Relaxed surfaces of YTaO4 (C2/c)

Miller indices refer to the conventional cell with roughly a = 7.0 Å, b = 11.0 Å, c = 5.1 Å, beta = 130.6°. A slab's termination, or an adsorbate's site, needn't be the most stable one. Unless it was free, the lattice is the bulk crystal's, which may come from another functional.

A (010) slab (16 O, 4 Ta and 4 Y atoms), relaxed in r2SCAN:
24
Lattice="5.0597 0 0 -0.5062 5.3032 0 0 0 25.3833" pbc="T T F"
O 4.747 1.126 7.643
O 2.336 4.177 7.643
Y 1.012 2.652 8.597
Ta 3.795 0 8.727
O 2.469 1.213 9.497
O 4.615 4.09 9.497
O 0.012 1.327 10.333
O 2.012 3.976 10.333
Ta 1.265 0 11.021
Y 3.542 2.652 11.409
O 2.444 0.836 12.197
O -0.42 4.468 12.197
O -0.167 1.816 13.186
O 2.191 3.487 13.186
Y 3.795 0 13.974
Ta 1.012 2.652 14.362
O 2.265 1.324 15.05
O -0.241 3.979 15.05
O 4.868 1.439 15.886
O 2.215 3.865 15.886
Ta 3.542 2.652 16.657
Y 1.265 0 16.787
O 2.589 1.526 17.74
O 4.494 3.778 17.74
